Relaxed surfaces of DyZrPb (P4/nmm)

Miller indices refer to the conventional cell with roughly a = 4.4 Å, c = 8.3 Å. A slab's termination, or an adsorbate's site, needn't be the most stable one. Unless it was free, the lattice is the bulk crystal's, which may come from another functional.

A (001) slab (4 Dy, 4 Pb and 4 Zr atoms), relaxed in r2SCAN:
12
Lattice="4.3929 0 0 0 4.3929 0 0 0 29.2369" pbc="T T F"
Dy 1.098 1.098 7.787
Pb 3.295 3.295 8.137
Zr 3.295 1.098 10.453
Zr 1.098 3.295 10.453
Pb 1.098 1.098 12.731
Dy 3.295 3.295 13.258
Dy 1.098 1.098 15.979
Pb 3.295 3.295 16.506
Zr 3.295 1.098 18.784
Zr 1.098 3.295 18.784
Pb 1.098 1.098 21.1
Dy 3.295 3.295 21.45
